Relaxed structures: Pnma GaO2H(100) on P42/mnm SnO2(110)

5 cells of GaO2H(100) on 3 of SnO2(110), with [02-1] along [1-11]; the film is strained by +0.8% and −3.5% in the plane and +1.3% along its normal. The learned potential PET-MAD placed the film on the substrate, for up to three pairs of terminations. DFT then relaxed up to 6 Å on each side of the interface, with the rest of the substrate held and the rest of the film rigid, and the same atoms of each slab alone.

The strained slab of Pnma GaO2H(100) alone (40 Ga, 40 H and 80 O atoms), relaxed in r2SCAN+rVV10:
160
Lattice="3.2048 6.7203 0 -6.4097 6.7203 0 0 0 32" pbc="T T F"
O -1.796 3.675 6.608
O 0.769 5.019 6.609
O -3.715 7.701 6.608
O -1.155 9.048 6.609
O -3.074 13.079 6.609
H -1.369 2.811 6.771
H 1.196 4.155 6.772
H -3.289 6.836 6.769
H -0.728 8.184 6.771
H -2.648 12.214 6.771
Ga -3.45 3.749 7.607
Ga -0.885 5.094 7.608
Ga 1.681 6.436 7.609
Ga -5.371 7.78 7.607
Ga -2.81 9.125 7.607
O -0.79 1.482 7.994
O -2.715 5.515 7.993
O -0.149 6.858 7.993
O -4.64 9.547 7.993
O -2.075 10.891 7.992
O -0.456 4.131 9.184
O 2.108 5.469 9.184
O -4.941 6.817 9.183
O -2.379 8.16 9.181
O 0.187 9.504 9.181
Ga -1.206 2.421 9.625
Ga 1.355 3.762 9.626
Ga -3.13 6.452 9.625
Ga -0.567 7.797 9.624
Ga -2.489 11.829 9.625
H -3.516 3.935 10.172
H -0.948 5.279 10.171
H 1.613 6.63 10.169
H -5.437 7.961 10.174
H -2.873 9.314 10.171
O 0.568 2.1 10.498
O -3.919 4.794 10.499
O -1.353 6.137 10.497
O 1.208 7.487 10.498
O -3.278 10.172 10.498
O -1.533 3.019 11.612
O 1.031 4.363 11.612
O -3.456 7.051 11.612
O -0.892 8.395 11.612
O -2.815 12.427 11.612
H -1.913 3.88 11.981
H 0.651 5.224 11.981
H -3.836 7.912 11.981
H -1.272 9.256 11.981
H -3.195 13.289 11.981
Ga 0.241 2.688 12.473
Ga -4.246 5.376 12.473
Ga -1.682 6.72 12.473
Ga 0.882 8.065 12.473
Ga -3.605 10.753 12.473
O -0.519 0.985 12.965
O -2.442 5.017 12.965
O 0.122 6.361 12.965
O -4.365 9.049 12.965
O -1.801 10.393 12.965
O -0.197 3.673 14.092
O 2.367 5.017 14.092
O -4.684 6.361 14.092
O -2.12 7.705 14.092
O 0.444 9.049 14.092
Ga -2.003 4.032 14.585
Ga 0.561 5.376 14.585
Ga 3.125 6.72 14.585
Ga -3.925 8.064 14.585
Ga -1.362 9.408 14.585
H 0.313 2.54 15.092
H -4.174 5.228 15.092
H -1.61 6.572 15.092
H 0.954 7.916 15.092
H -3.533 10.604 15.092
O 0.704 1.677 15.446
O -3.783 4.365 15.446
O -1.219 5.71 15.446
O 1.345 7.054 15.446
O -3.142 9.742 15.446
O -1.672 3.447 16.559
O 0.891 4.791 16.559
O -3.595 7.479 16.559
O -1.031 8.823 16.559
O -2.954 12.855 16.559
H -1.288 2.582 16.915
H 1.276 3.926 16.915
H -3.21 6.614 16.915
H -0.647 7.958 16.915
H -2.569 11.991 16.915
Ga -3.448 3.776 17.421
Ga -0.884 5.12 17.421
Ga 1.679 6.464 17.421
Ga -5.371 7.808 17.421
Ga -2.807 9.152 17.421
O -0.765 1.447 17.915
O -2.688 5.479 17.915
O -0.124 6.823 17.915
O -4.611 9.511 17.915
O -2.047 10.855 17.915
O -0.449 4.131 19.04
O 2.115 5.475 19.04
O -4.936 6.819 19.04
O -2.372 8.163 19.04
O 0.192 9.507 19.04
Ga -1.21 2.429 19.531
Ga 1.354 3.773 19.531
Ga -3.133 6.461 19.531
Ga -0.569 7.805 19.531
Ga -2.492 11.837 19.531
H -3.542 3.925 20.02
H -0.978 5.269 20.02
H 1.586 6.613 20.02
H -5.465 7.957 20.02
H -2.901 9.302 20.02
O 0.565 2.098 20.39
O -3.922 4.787 20.39
O -1.358 6.131 20.39
O 1.206 7.475 20.39
O -3.281 10.163 20.39
O -1.54 3.008 21.509
O 1.024 4.353 21.509
O -3.463 7.041 21.509
O -0.899 8.385 21.509
O -2.822 12.417 21.509
H -1.944 3.865 21.845
H 0.62 5.21 21.845
H -3.867 7.898 21.845
H -1.303 9.242 21.845
H -3.226 13.274 21.845
Ga 0.235 2.692 22.376
Ga -4.252 5.38 22.376
Ga -1.688 6.724 22.376
Ga 0.876 8.068 22.376
Ga -3.611 10.756 22.376
O -0.516 0.981 22.816
O -2.439 5.013 22.816
O 0.125 6.357 22.816
O -4.362 9.045 22.816
O -1.798 10.389 22.816
O -0.177 3.623 24.018
O -4.664 6.311 24.018
O -2.1 7.655 24.018
O 0.464 8.999 24.018
O -4.023 11.688 24.018
Ga -2.007 4.046 24.394
Ga 0.557 5.39 24.394
Ga 3.121 6.734 24.394
Ga -3.93 8.078 24.394
Ga -1.366 9.422 24.394
H 0.406 2.297 25.204
H -4.081 4.986 25.204
H -1.517 6.33 25.204
H 1.047 7.674 25.204
H -3.44 10.362 25.204
O -3.66 4.122 25.396
O -1.096 5.466 25.396
O 1.468 6.81 25.396
O -5.583 8.154 25.396
O -3.019 9.498 25.396
